Relaxed point defects in Ga2InAlO6 (Cm)

Each is one defect in a periodic cell, named by the atoms that it adds and removes. Nearby atoms may have rearranged, and its site needn't be the most stable one. Unless it was free, the lattice is the bulk crystal's, which may come from another functional.

O in place of one In atom (Al8Ga16In7O49, charge -4, atomic moments summing to 0.9 μB), loosely relaxed in r2SCAN:
80
Lattice="7.5589 1.545 -5.7699 -6.2038 7.725 0.0092 4.8487 7.725 5.7514" pbc="T T T"
O 3.126 6.147 -5.08
Ga 6.26 1.488 -4.566
Ga 6.251 4.613 -4.523
O 7.2 3.045 -4.286
O 1.003 7.643 -4.315
Al 2.843 4.624 -3.96
Al 2.902 10.68 -3.961
Al 2.902 7.761 -3.942
O 4.712 7.635 -3.491
O 4.779 1.554 -3.419
O 4.763 4.627 -3.395
O 2.618 9.218 -2.777
O 2.643 12.297 -2.68
O 2.685 3.063 -2.621
O 2.675 6.111 -2.644
O 7.753 9.307 -1.981
In 4.831 3.126 -1.862
In -1.332 7.744 -1.856
In 4.668 12.037 -1.876
In 4.707 6.395 -1.819
O 0.585 4.688 -1.459
O 6.665 12.579 -1.499
O 6.765 6.168 -1.381
O 0.719 7.801 -1.375
O 0.67 10.721 -1.342
Ga 1.477 3.097 -1.176
Ga 7.826 7.688 -1.176
Ga 1.601 6.216 -1.101
Ga 7.478 10.914 -1.146
Ga 1.595 12.299 -1.098
Ga 1.994 9.273 -0.996
O 5.54 10.387 -0.789
O 4.293 4.695 -0.568
O -1.945 6.176 -0.598
O -1.95 9.284 -0.58
O 4.168 13.723 -0.555
O 3.82 7.723 -0.457
O 10.484 9.155 -0.531
O 3.363 10.811 -0.444
O 1.725 3.044 0.635
O -4.411 7.686 0.608
O 1.751 6.07 0.726
O 7.935 7.755 0.669
O 7.927 10.806 0.684
O 1.678 12.418 0.756
O 1.672 9.16 0.912
Ga 4.819 10.714 0.944
Ga 4.872 13.826 1.133
Ga 4.867 4.618 1.174
Ga -1.427 6.107 1.16
Ga 4.638 7.736 1.17
Ga -1.354 9.235 1.163
O -0.424 7.638 1.336
O -0.369 4.617 1.525
O 5.739 6.243 1.482
O -0.369 10.797 1.461
O 5.806 12.277 1.461
O 5.742 9.18 1.568
Al 1.521 4.502 1.791
Al 7.653 9.279 1.788
Al 1.489 10.801 1.824
Al 1.438 13.975 1.819
Al 1.344 7.517 1.873
O -2.847 9.285 2.192
O 3.427 4.508 2.327
O 3.44 10.826 2.291
O 3.429 13.969 2.318
O 3.228 7.668 2.458
O 1.396 5.827 3.111
O 1.329 12.599 3.148
O 1.35 15.503 3.114
O 1.324 9.933 3.42
In 3.39 12.35 3.809
In 3.382 6.016 3.893
In 3.228 9.253 3.94
O 5.334 9.282 4.291
O -0.804 13.95 4.313
Ga 0.21 12.424 4.622
Ga 0.157 15.498 4.558
O 3.04 10.877 5.266

Ga in place of one O atom (Al8Ga17In8O47, charge +1), loosely relaxed in r2SCAN:
80
Lattice="7.5589 1.545 -5.7699 -6.2038 7.725 0.0092 4.8487 7.725 5.7514" pbc="T T T"
O 3.201 6.154 -5.089
Ga 6.232 4.581 -4.563
Ga 0.22 9.256 -4.268
O 7.312 3.148 -4.132
O 1.116 7.642 -4.128
Al 2.897 4.658 -3.954
Al 2.943 7.694 -3.996
Al 2.934 10.846 -3.991
O 4.754 4.584 -3.406
O 4.764 7.722 -3.405
O 4.73 1.535 -3.167
O 2.621 3.085 -2.661
O 2.717 6.119 -2.639
O 2.671 9.271 -2.639
O 2.709 12.427 -2.623
In 4.74 6.167 -1.875
In 4.657 9.293 -1.851
In 4.677 3.09 -1.757
In -1.516 7.694 -1.758
In 4.708 12.416 -1.834
O 0.537 4.634 -1.481
O 6.702 9.279 -1.494
O 6.772 6.183 -1.401
O 0.555 7.72 -1.426
O 0.552 10.827 -1.403
O 6.757 12.371 -1.413
Ga 7.698 7.746 -1.268
Ga 7.692 10.813 -1.265
Ga 1.537 6.169 -1.188
Ga 1.523 9.273 -1.159
Ga 1.471 3.082 -1.145
Ga 1.557 12.355 -1.148
O 4.214 7.717 -0.556
O 4.206 4.67 -0.505
O -2.048 6.126 -0.502
O 4.194 10.857 -0.521
O 4.252 14.006 -0.503
O -2.074 9.253 -0.445
Ga 9.562 9.272 -0.018
O 1.777 6.161 0.628
O 8.14 7.888 0.607
O 1.803 9.274 0.646
O 8.146 10.65 0.6
O 1.801 3.102 0.663
O -4.408 7.72 0.7
O 1.81 12.374 0.684
Ga 4.88 7.725 1.131
Ga 4.888 4.665 1.188
Ga -1.34 6.16 1.188
Ga -1.349 9.28 1.223
Ga 4.852 10.832 1.178
Ga 4.901 13.916 1.214
O 5.906 6.214 1.441
O -0.372 7.72 1.441
O 5.901 12.342 1.42
O -0.379 4.607 1.461
O 5.839 9.278 1.469
O -0.362 10.832 1.471
Al 1.497 4.635 1.737
Al 1.487 7.713 1.665
Al 1.498 10.814 1.727
Al 1.546 13.869 1.806
Al 7.633 9.264 1.94
O 3.381 7.718 2.247
O 3.419 4.664 2.345
O 3.389 10.817 2.341
O -2.806 9.302 2.392
O 3.404 13.905 2.361
O 1.269 6.145 3.004
O 1.27 9.32 3.014
O 1.304 12.376 3.128
O 1.276 15.429 3.102
In 3.306 6.223 3.821
In 3.314 9.225 3.797
In 3.332 12.321 3.921
O 5.354 9.241 4.323
O -0.854 13.918 4.349
Ga 0.162 12.382 4.622
Ga 0.154 15.441 4.636
O 2.897 10.704 5.23

Ga in place of one O atom (Al8Ga17In8O47, charge +3), loosely relaxed in r2SCAN:
80
Lattice="7.5589 1.545 -5.7699 -6.2038 7.725 0.0092 4.8487 7.725 5.7514" pbc="T T T"
O 3.197 6.079 -5.149
Ga 6.273 4.571 -4.55
O 7.328 3.063 -4.337
O 1.125 7.701 -4.318
Al 2.978 7.628 -4.147
Al 2.975 10.894 -4.147
Al 2.871 4.612 -3.976
O 5.069 1.533 -3.417
O 4.766 4.563 -3.411
O 4.761 7.678 -3.45
Ga 0.779 9.253 -3.292
O 2.648 3.024 -2.697
O 2.677 6.099 -2.693
O 2.654 9.256 -2.706
O 2.665 12.416 -2.69
In 4.735 9.276 -2.006
In 4.666 6.179 -1.876
In 4.635 12.388 -1.867
In 4.716 3.103 -1.824
In -1.488 7.712 -1.839
O 0.674 7.907 -1.563
O 0.673 10.639 -1.557
O 0.552 4.7 -1.505
O 6.708 6.136 -1.426
O 6.68 9.232 -1.385
O 6.678 12.332 -1.422
Ga 1.48 3.141 -1.194
Ga 1.529 6.249 -1.191
Ga 7.65 7.676 -1.215
Ga 7.627 10.798 -1.178
Ga 1.516 12.301 -1.204
Ga 1.948 9.274 -0.913
O 3.962 7.81 -0.61
O 3.959 10.736 -0.614
O 4.229 4.652 -0.523
O -1.978 6.183 -0.533
O -1.986 9.269 -0.549
O 4.213 13.931 -0.486
Ga 9.681 9.241 0.418
O 1.844 3.152 0.603
O -4.304 7.714 0.646
O 8.106 7.893 0.634
O 1.753 12.371 0.639
O 1.727 6.234 0.655
O 8.112 10.597 0.652
O 1.757 9.281 0.853
Ga 4.687 7.709 1.097
Ga 4.678 10.852 1.096
Ga 4.859 4.682 1.199
Ga -1.307 6.152 1.165
Ga -1.317 9.299 1.158
Ga 4.925 13.917 1.215
O 5.841 6.273 1.383
O 5.641 9.28 1.382
O 5.847 12.281 1.37
O -0.347 4.612 1.472
O -0.406 7.731 1.525
O -0.373 10.852 1.489
Al 1.517 4.662 1.727
Al 1.441 7.711 1.843
Al 1.466 10.874 1.81
Al 1.51 13.893 1.756
Al 7.345 9.261 1.874
O -2.802 9.316 2.319
O 3.398 13.929 2.34
O 3.39 4.7 2.36
O 3.346 7.71 2.397
O 3.331 10.835 2.374
O 1.29 6.208 3.136
O 1.281 12.388 3.096
O 1.297 15.508 3.062
O 1.286 9.238 3.214
In 3.343 9.253 3.906
In 3.334 12.346 3.919
In 3.331 6.209 3.954
O 5.4 9.276 4.271
O -0.813 13.915 4.302
Ga 0.119 12.336 4.569
Ga 0.161 15.454 4.605
O 2.893 10.763 5.26

Ga in place of one O atom (Al8Ga17In8O47, charge +5), loosely relaxed in r2SCAN:
80
Lattice="7.5589 1.545 -5.7699 -6.2038 7.725 0.0092 4.8487 7.725 5.7514" pbc="T T T"
O 3.15 6.071 -5.194
Ga 6.229 4.56 -4.6
O 7.325 3.077 -4.408
O 1.101 7.761 -4.336
Al 2.958 7.628 -4.18
Al 2.987 10.878 -4.101
Al 2.831 4.64 -3.942
O 4.748 7.687 -3.475
O 4.742 4.559 -3.446
O 5.126 1.562 -3.32
Ga 0.818 9.307 -3.281
O 2.653 6.15 -2.761
O 2.67 9.332 -2.717
O 2.722 12.409 -2.717
O 2.618 3.252 -2.499
In 4.767 9.281 -2.035
In 4.635 6.2 -1.917
In 4.739 12.364 -1.912
In 4.743 3.143 -1.784
In -1.445 7.732 -1.82
O 6.684 6.127 -1.57
O 0.451 4.757 -1.533
O 0.72 7.953 -1.528
O 6.762 9.214 -1.488
O 0.71 10.647 -1.548
O 6.912 12.162 -1.544
Ga 7.69 7.621 -1.352
Ga 1.503 6.268 -1.289
Ga 1.522 12.33 -1.307
Ga 1.447 3.306 -1.05
O 9.582 9.628 -0.962
Ga 2.019 9.301 -0.861
Ga 7.677 10.66 -0.884
O 3.901 10.748 -0.656
O 3.871 7.874 -0.646
O 4.388 13.931 -0.562
O 4.218 4.708 -0.544
O -2.094 6.228 -0.548
O -1.973 9.282 -0.548
O 8.213 7.64 0.447
O 1.824 6.13 0.527
O 1.794 12.471 0.527
O -4.307 7.725 0.65
O 1.885 3.132 0.655
Ga 9.217 9.15 0.788
Ga 4.634 7.724 1.036
O 1.675 9.29 0.964
O 7.877 10.542 0.952
Ga 4.567 10.938 1.045
Ga -1.344 6.126 1.128
Ga -1.259 9.292 1.14
Ga 4.865 4.726 1.159
Ga 4.929 13.964 1.2
O 5.821 6.336 1.32
O -0.353 4.59 1.358
O 5.485 9.339 1.355
O -0.354 10.892 1.422
O 5.794 12.296 1.359
O -0.36 7.687 1.462
Al 1.467 7.514 1.607
Al 1.447 11.079 1.61
Al 1.516 4.61 1.727
Al 1.515 13.998 1.655
O 3.435 4.676 2.338
O -2.738 9.308 2.307
O 3.208 10.86 2.344
O 3.403 13.981 2.328
O 3.274 7.758 2.365
Al 6.851 9.488 2.44
O 1.298 6.111 2.967
O 7.501 7.864 3.001
O 1.23 12.46 3.001
In 3.508 9.316 3.821
In 3.307 6.205 3.852
In 3.234 12.405 3.896
O 5.616 9.337 4.037
O -0.83 13.943 4.27
Ga 0.099 12.323 4.52
Ga 0.245 15.402 4.625
O 2.882 10.746 5.167

Ga in place of one O atom (Al8Ga17In8O47, charge -1), loosely relaxed in r2SCAN:
80
Lattice="7.5589 1.545 -5.7699 -6.2038 7.725 0.0092 4.8487 7.725 5.7514" pbc="T T T"
O 3.189 6.137 -5.064
Ga 6.197 4.56 -4.602
Ga 0.112 9.264 -4.342
O 7.274 3.124 -4.154
O 1.075 7.682 -4.155
Al 2.847 4.636 -3.956
Al 2.911 7.693 -4.009
Al 2.901 10.851 -3.969
O 4.75 4.591 -3.406
O 4.74 7.731 -3.435
O 4.726 1.527 -3.158
O 2.637 3.104 -2.591
O 2.702 6.14 -2.642
O 2.646 9.296 -2.633
O 2.701 12.415 -2.596
In 4.772 6.171 -1.92
In 4.623 9.312 -1.865
In 4.67 3.094 -1.764
In 4.729 12.441 -1.814
In -1.553 7.686 -1.741
O 0.536 4.63 -1.462
O 6.621 9.269 -1.515
O 6.791 6.236 -1.397
O 0.531 7.726 -1.449
O 0.533 10.877 -1.423
O 6.784 12.298 -1.42
Ga 1.521 6.181 -1.2
Ga 7.752 7.824 -1.196
Ga 1.466 9.301 -1.188
Ga 7.752 10.713 -1.201
Ga 1.521 3.115 -1.088
Ga 1.543 12.402 -1.13
O 4.218 7.701 -0.623
O 4.204 4.69 -0.516
O -2.012 6.081 -0.501
O 4.193 10.878 -0.512
O 4.235 14.052 -0.53
O -2.042 9.265 -0.424
Ga 9.561 9.291 -0.209
O 1.7 6.138 0.612
O 1.729 9.303 0.607
O 1.801 3.126 0.723
O -4.406 7.725 0.725
O 7.93 7.737 0.744
O 7.904 10.806 0.748
O 1.79 12.368 0.696
Ga 4.902 7.719 1.055
Ga 4.849 4.659 1.19
Ga -1.335 6.148 1.199
Ga 4.875 10.841 1.176
Ga 4.84 13.958 1.198
Ga -1.347 9.28 1.256
O -0.382 7.714 1.434
O -0.408 4.577 1.486
O 5.849 6.186 1.495
O 5.805 9.27 1.523
O -0.383 10.842 1.477
O 5.824 12.4 1.476
Al 1.49 7.719 1.654
Al 1.49 10.798 1.749
Al 1.478 4.657 1.79
Al 1.504 13.888 1.805
Al 7.635 9.265 1.923
O 3.333 7.711 1.995
O 3.402 10.786 2.328
O 3.408 4.676 2.367
O -2.825 9.324 2.393
O 3.379 13.902 2.379
O 1.271 6.144 2.999
O 1.276 9.304 2.981
O 1.324 12.326 3.118
O 1.272 15.441 3.175
In 3.424 9.114 3.727
In 3.429 6.333 3.784
In 3.345 12.278 3.895
O 5.44 9.295 4.38
O -0.737 13.826 4.377
Ga 0.215 12.285 4.637
Ga 0.119 15.428 4.664
O 2.876 10.652 5.191

Ga in place of one O atom (Al8Ga17In8O47, charge -3), loosely relaxed in r2SCAN:
80
Lattice="7.5589 1.545 -5.7699 -6.2038 7.725 0.0092 4.8487 7.725 5.7514" pbc="T T T"
O 3.147 6.155 -5.034
Ga 6.16 4.527 -4.663
Ga 0.048 9.265 -4.384
O 7.261 3.117 -4.142
O 1.064 7.698 -4.129
Al 2.905 7.703 -3.986
Al 2.802 4.65 -3.925
Al 2.897 10.841 -3.947
O 4.743 4.596 -3.416
O 4.773 7.719 -3.444
O 4.683 1.543 -3.181
O 2.736 6.172 -2.621
O 2.705 9.272 -2.627
O 2.742 12.344 -2.608
O 2.637 3.137 -2.531
In 4.848 6.174 -1.922
In 4.723 9.267 -1.851
In 4.684 3.109 -1.786
In 4.83 12.344 -1.849
In -1.592 7.731 -1.735
O 0.513 7.737 -1.475
O 6.723 9.269 -1.508
O 0.54 4.651 -1.424
O 6.871 6.253 -1.408
O 0.554 10.887 -1.432
O 6.877 12.271 -1.411
Ga 1.528 6.204 -1.217
Ga 1.478 9.3 -1.227
Ga 1.505 3.113 -1.074
Ga 7.919 7.844 -1.114
Ga 7.918 10.691 -1.124
Ga 1.602 12.414 -1.136
O 4.282 7.68 -0.596
O 4.226 4.705 -0.541
O -2.013 6.126 -0.508
O 4.248 10.813 -0.514
O 4.204 13.788 -0.526
O -2.013 9.31 -0.417
Ga 9.755 9.274 -0.404
O 1.769 6.136 0.572
O 1.777 9.289 0.55
O 1.818 3.106 0.727
O -4.417 7.727 0.733
O 1.757 12.367 0.696
O 7.71 7.714 0.83
O 7.711 10.837 0.824
Ga 4.899 7.722 1.113
Ga 4.815 4.651 1.175
Ga -1.303 6.109 1.179
Ga 4.903 10.863 1.182
Ga 4.808 14.001 1.168
O -0.362 7.685 1.348
Ga -1.294 9.26 1.254
O -0.391 10.855 1.437
O -0.399 4.529 1.454
O 5.78 6.153 1.561
O 5.744 9.283 1.628
O 5.767 12.451 1.581
Al 1.502 7.704 1.665
Al 1.481 10.787 1.71
Al 1.472 4.646 1.769
Al 1.432 13.892 1.828
Al 7.607 9.273 1.89
O 3.34 7.706 2.07
O 3.381 10.822 2.302
O 3.391 4.622 2.358
O -2.785 9.27 2.376
O 3.339 13.971 2.357
O 1.189 9.306 2.844
O 1.2 6.118 2.877
O 1.315 12.37 3.1
O 1.234 15.457 3.251
In 3.346 6.22 3.832
In 3.319 9.219 3.775
In 3.373 12.371 3.819
O 5.384 9.317 4.42
O -0.766 13.797 4.402
Ga 0.262 12.282 4.653
Ga 0.038 15.429 4.683
O 2.779 10.929 5.182

Ga in place of one O atom (Al8Ga17In8O47, charge +4, atomic moments summing to 0.6 μB), loosely relaxed in r2SCAN:
80
Lattice="7.5589 1.545 -5.7699 -6.2038 7.725 0.0092 4.8487 7.725 5.7514" pbc="T T T"
O 3.209 6.053 -5.196
Ga 6.238 4.579 -4.598
O 7.345 3.11 -4.395
O 1.139 7.673 -4.338
Al 2.979 7.596 -4.198
Al 2.98 10.888 -4.111
Al 2.846 4.625 -3.988
O 4.733 7.692 -3.476
O 4.76 4.554 -3.444
Ga 0.809 9.263 -3.44
O 5.134 1.554 -3.32
O 2.666 6.104 -2.758
O 8.889 4.721 -2.728
O 2.616 9.339 -2.726
O 2.623 3.212 -2.568
In 4.725 9.274 -2.012
In 4.641 6.177 -1.917
In 4.669 12.365 -1.911
In 4.743 3.128 -1.802
In -1.455 7.742 -1.823
O 0.472 4.762 -1.531
O 6.677 6.171 -1.532
O 0.699 7.935 -1.526
O 6.718 9.267 -1.467
O 0.681 10.719 -1.503
O 6.724 12.289 -1.459
Ga 1.519 6.276 -1.282
Ga 7.664 7.683 -1.339
Ga 1.512 12.377 -1.277
Ga 1.448 3.289 -1.086
Ga 7.695 10.792 -1.1
Ga 1.896 9.352 -0.902
O 3.885 7.816 -0.666
O 3.841 10.729 -0.659
O -2.066 6.22 -0.553
O 10.464 9.306 -0.578
O 4.236 4.68 -0.539
O -1.984 9.286 -0.54
O 4.256 13.885 -0.548
O 1.793 6.148 0.545
O 8.167 7.697 0.463
O 1.871 3.149 0.638
O -4.336 7.725 0.649
O 1.768 12.478 0.559
Ga 9.24 9.207 0.744
O 7.944 10.602 0.79
O 1.653 9.301 0.937
Ga 4.607 7.708 1.031
Ga 4.57 10.912 1.024
Ga -1.344 6.143 1.132
Ga 4.861 4.712 1.173
Ga -1.281 9.298 1.152
Ga 4.893 13.931 1.163
O 5.497 9.317 1.303
O -0.359 4.613 1.401
O 5.807 6.325 1.351
O 5.78 12.281 1.363
O -0.377 7.702 1.473
O -0.367 10.88 1.487
Al 1.468 7.547 1.638
Al 1.451 11.062 1.639
Al 1.509 14.012 1.644
Al 1.505 4.644 1.732
O 3.405 4.691 2.329
O 3.255 7.754 2.341
O -2.775 9.301 2.308
O 3.223 10.842 2.332
O 3.387 13.989 2.321
Al 6.823 9.437 2.424
O 1.292 6.177 3.008
O 7.494 7.854 3.019
O 1.248 12.43 3.019
In 3.351 6.171 3.896
In 3.407 9.28 3.858
In 3.262 12.401 3.866
O 5.591 9.342 3.995
O -0.786 13.916 4.267
Ga 0.125 12.324 4.522
Ga 0.196 15.419 4.623
O 2.936 10.791 5.176

Ga in place of one O atom (Al8Ga17In8O47, charge -2, atomic moments summing to 0.8 μB), loosely relaxed in r2SCAN:
80
Lattice="7.5589 1.545 -5.7699 -6.2038 7.725 0.0092 4.8487 7.725 5.7514" pbc="T T T"
O 3.163 6.15 -5.05
Ga 6.182 4.548 -4.632
Ga 0.07 9.27 -4.367
O 7.262 3.123 -4.14
O 1.063 7.695 -4.138
Al 2.902 7.702 -3.993
Al 2.895 10.846 -3.953
Al 2.817 4.648 -3.938
O 4.743 4.596 -3.416
O 4.754 7.727 -3.44
O 4.7 1.537 -3.178
O 2.634 3.12 -2.55
O 2.719 6.161 -2.629
O 2.677 9.282 -2.625
O 2.722 12.374 -2.6
In 4.813 6.173 -1.924
In 4.678 9.287 -1.857
In 4.672 3.102 -1.779
In 4.784 12.383 -1.834
In -1.576 7.711 -1.74
O 0.517 7.729 -1.459
O 6.679 9.268 -1.512
O 0.536 4.642 -1.435
O 6.834 6.246 -1.406
O 0.538 10.878 -1.424
O 6.837 12.277 -1.418
Ga 1.525 6.192 -1.206
Ga 1.468 9.297 -1.207
Ga 1.504 3.111 -1.08
Ga 7.841 7.836 -1.142
Ga 7.849 10.695 -1.142
Ga 1.567 12.405 -1.135
O 4.258 7.689 -0.606
O 4.216 4.699 -0.532
O -2.017 6.107 -0.503
O 4.226 10.842 -0.512
O 4.232 13.912 -0.536
O -2.029 9.288 -0.422
Ga 9.719 9.282 -0.368
O 1.738 6.139 0.596
O 1.756 9.292 0.578
O 1.803 3.114 0.726
O -4.415 7.729 0.732
O 1.769 12.366 0.695
O 7.796 7.715 0.795
O 7.77 10.833 0.8
Ga 4.912 7.718 1.085
Ga 4.832 4.648 1.177
Ga -1.321 6.131 1.19
Ga 4.901 10.853 1.177
Ga 4.82 13.983 1.185
Ga -1.324 9.266 1.254
O -0.37 7.699 1.395
O -0.403 4.558 1.473
O 5.808 6.161 1.538
O -0.386 10.843 1.456
O 5.788 12.433 1.542
O 5.77 9.274 1.59
Al 1.499 7.712 1.662
Al 1.486 10.792 1.726
Al 1.475 4.65 1.78
Al 1.461 13.887 1.818
Al 7.63 9.271 1.893
O 3.347 7.709 2.041
O 3.394 10.814 2.306
O 3.399 4.64 2.356
O -2.807 9.293 2.384
O 3.353 13.941 2.366
O 1.24 6.128 2.941
O 1.242 9.309 2.912
O 1.317 12.35 3.11
O 1.251 15.451 3.219
In 3.378 9.18 3.727
In 3.395 6.266 3.793
In 3.359 12.335 3.854
O 5.397 9.3 4.41
O -0.756 13.816 4.39
Ga 0.231 12.284 4.643
Ga 0.081 15.43 4.677
O 2.85 10.794 5.175

Al in place of one O atom (Al9Ga16In8O47, charge +1), loosely relaxed in r2SCAN:
80
Lattice="7.5589 1.545 -5.7699 -6.2038 7.725 0.0092 4.8487 7.725 5.7514" pbc="T T T"
O 3.229 6.111 -5.073
Ga 0.824 9.255 -4.767
Ga 6.244 4.615 -4.554
O 7.359 3.253 -4.078
O 1.156 7.534 -4.056
Al 2.89 4.631 -3.946
Al 2.957 7.589 -3.918
Al 2.947 10.975 -3.91
O 4.754 4.577 -3.408
O 4.764 7.724 -3.429
O 4.533 1.536 -3.343
O 2.587 3.098 -2.658
O 2.745 6.092 -2.616
O 2.689 9.274 -2.627
O 2.737 12.445 -2.596
In 4.777 6.15 -1.862
In -1.472 7.693 -1.884
In 4.677 9.307 -1.869
In 4.699 3.07 -1.839
In 4.746 12.452 -1.835
O 0.521 4.649 -1.477
O 6.71 9.282 -1.473
O 6.8 6.176 -1.388
O 0.546 7.72 -1.412
O 0.539 10.83 -1.399
O 6.771 12.362 -1.38
Ga 7.706 7.752 -1.265
Ga 7.709 10.805 -1.257
Ga 1.535 6.173 -1.189
Ga 1.518 9.277 -1.183
Ga 1.465 3.108 -1.117
Ga 1.567 12.341 -1.131
O 4.223 7.714 -0.601
O 4.223 4.63 -0.526
O -2.075 6.176 -0.546
O -2.07 9.222 -0.541
O 4.19 10.874 -0.543
O 4.253 14.005 -0.486
O 1.777 6.18 0.619
O 8.226 7.944 0.562
O 1.778 9.286 0.627
Al 9.551 9.273 0.592
O 8.219 10.627 0.587
O 1.846 3.163 0.68
O -4.658 7.716 0.709
O 1.807 12.342 0.699
Ga -1.348 6.183 1.143
Ga 4.828 7.704 1.108
Ga 4.851 4.668 1.191
Ga -1.354 9.29 1.152
Ga 4.783 10.816 1.181
Ga 4.91 13.876 1.217
O 5.898 6.212 1.408
O -0.387 7.737 1.421
O 5.793 9.265 1.441
O 5.894 12.293 1.419
O -0.375 4.645 1.456
O -0.388 10.836 1.474
Al 1.485 7.733 1.657
Al 1.484 10.78 1.74
Al 1.513 4.698 1.752
Al 1.512 13.803 1.83
Al 7.495 9.26 2.009
O 3.347 7.726 2.184
O 3.386 13.877 2.34
O 3.417 4.727 2.388
O -2.801 9.31 2.35
O 3.366 10.774 2.385
O 1.244 6.176 3.001
O 1.241 9.306 3.008
O 1.284 12.37 3.14
O 1.249 15.388 3.064
In 3.245 6.337 3.92
In 3.259 9.125 3.895
In 3.316 12.301 3.929
O 5.384 9.251 4.327
O -0.86 13.906 4.374
Ga 0.158 12.38 4.646
Ga 0.168 15.424 4.586
O 2.898 10.712 5.25

Al in place of one O atom (Al9Ga16In8O47, charge +3), loosely relaxed in r2SCAN:
80
Lattice="7.5589 1.545 -5.7699 -6.2038 7.725 0.0092 4.8487 7.725 5.7514" pbc="T T T"
O 3.203 6.076 -5.144
Ga 6.279 4.576 -4.544
O 7.335 3.065 -4.352
O 1.134 7.691 -4.33
Al 2.989 7.633 -4.15
Al 2.98 10.904 -4.145
Al 2.868 4.636 -3.953
O 5.081 1.528 -3.456
O 4.769 7.679 -3.451
O 4.765 4.56 -3.406
Ga 0.788 9.249 -3.315
O 2.649 3.033 -2.706
O 2.683 6.102 -2.689
O 2.658 9.256 -2.719
O 2.668 12.414 -2.692
In 4.738 9.286 -2.011
In 4.677 6.184 -1.869
In 4.642 12.411 -1.878
In 4.728 3.108 -1.818
In -1.481 7.703 -1.845
O 0.672 7.911 -1.588
O 0.675 10.64 -1.575
O 0.555 4.702 -1.516
O 6.72 6.133 -1.41
O 6.683 9.231 -1.384
O 6.679 12.329 -1.395
Ga 1.474 3.146 -1.187
Ga 1.526 6.253 -1.197
Ga 7.657 7.676 -1.239
Ga 7.628 10.796 -1.197
Ga 1.53 12.295 -1.196
Ga 1.951 9.277 -0.926
O 3.96 7.815 -0.624
O -1.978 9.266 -0.564
O 3.948 10.744 -0.623
O 4.238 4.656 -0.516
O -1.971 6.174 -0.541
O 4.206 13.922 -0.477
Al 9.51 9.235 0.544
O 1.852 3.162 0.605
O 1.725 6.235 0.64
O -4.297 7.718 0.641
O 8.178 7.942 0.61
O 8.179 10.538 0.632
O 1.76 12.356 0.648
O 1.743 9.283 0.834
Ga 4.67 7.706 1.093
Ga 4.648 10.849 1.098
Ga 4.853 4.698 1.218
Ga -1.3 6.154 1.158
Ga -1.311 9.304 1.15
Ga 4.932 13.903 1.215
O 5.633 9.281 1.348
O 5.857 6.287 1.367
O 5.852 12.264 1.369
O -0.343 4.614 1.475
O -0.403 7.735 1.514
O -0.38 10.861 1.494
Al 1.527 4.68 1.739
Al 1.453 7.711 1.826
Al 1.465 10.849 1.828
Al 1.507 13.857 1.776
Al 7.288 9.264 1.924
O -2.795 9.323 2.315
O 3.396 13.921 2.338
O 3.392 4.735 2.385
O 3.332 7.712 2.364
O 3.328 10.803 2.397
O 7.5 7.777 3.04
O 1.28 6.201 3.109
O 1.28 12.381 3.101
O 1.274 9.258 3.191
In 3.337 12.321 3.919
In 3.304 6.28 4.038
In 3.32 9.182 3.985
O 5.417 9.28 4.237
O -0.809 13.909 4.287
Ga 0.117 12.337 4.574
Ga 0.153 15.448 4.605
O 2.889 10.762 5.273

Al in place of one O atom (Al9Ga16In8O47, charge +5), loosely relaxed in r2SCAN:
80
Lattice="7.5589 1.545 -5.7699 -6.2038 7.725 0.0092 4.8487 7.725 5.7514" pbc="T T T"
O 3.161 6.108 -5.125
Ga 6.261 4.625 -4.575
O 7.234 2.968 -4.294
O 1.054 7.823 -4.274
Al 2.886 4.562 -4.047
Al 2.962 7.465 -3.949
Al 2.883 11.07 -3.924
O 4.795 7.717 -3.484
O 4.774 4.579 -3.44
O -0.874 9.261 -3.225
O 2.765 9.258 -3.218
Al 1.023 9.251 -2.801
O 2.694 2.953 -2.661
O 2.723 6.139 -2.682
O 2.683 12.371 -2.643
In 4.664 3.129 -1.873
In 4.836 6.149 -1.941
In -1.509 7.688 -1.865
In 4.582 9.254 -1.883
In 4.73 12.387 -1.777
O 0.759 7.906 -1.55
O 0.744 10.614 -1.557
O 6.678 9.249 -1.511
O 6.786 12.358 -1.508
O 0.651 4.712 -1.445
O 6.824 6.118 -1.398
Ga 1.477 3.075 -1.206
Ga 7.728 7.73 -1.234
Ga 7.695 10.775 -1.163
Ga 1.677 6.252 -1.133
Ga 1.594 12.283 -1.129
O 4.072 7.642 -0.669
O 10.187 9.253 -0.746
O 4.174 10.8 -0.55
O 4.359 4.66 -0.517
O -1.946 6.235 -0.495
O 4.238 13.939 -0.475
O -1.422 9.278 -0.435
Ga 0.556 9.261 -0.236
O 1.802 3.105 0.619
O 8.055 7.775 0.579
O 1.825 6.248 0.68
O 8.007 10.741 0.66
O 1.8 12.349 0.68
Ga 10.945 9.234 0.807
O 1.929 9.291 0.872
Ga 4.713 7.704 1.002
Ga 4.95 4.68 1.215
Ga -1.24 6.196 1.191
Ga 4.815 10.823 1.156
Ga 4.941 13.893 1.207
O -0.268 7.798 1.426
O -0.254 10.819 1.433
O 5.882 12.319 1.446
O -0.318 4.624 1.495
O 5.728 9.203 1.493
Ga -1.349 9.32 1.475
O 5.858 6.313 1.625
Al 7.551 9.252 1.611
Al 1.644 13.93 1.64
Al 1.547 4.697 1.712
Al 1.585 7.722 1.896
Al 1.596 10.884 1.897
O 3.436 4.591 2.321
O 3.457 13.93 2.338
O 3.474 7.706 2.391
O -2.877 9.305 2.375
O 3.436 10.884 2.395
O 7.66 7.852 2.928
O 1.321 6.173 3.064
O 1.371 12.426 3.127
O 1.312 9.285 3.178
Ga 6.008 7.661 3.601
In 3.341 6.103 3.848
In 3.338 9.325 3.865
In 3.43 12.398 3.947
O 5.39 9.183 4.381
O -0.815 13.936 4.467
Ga 0.205 12.359 4.576
O 2.939 10.822 5.249
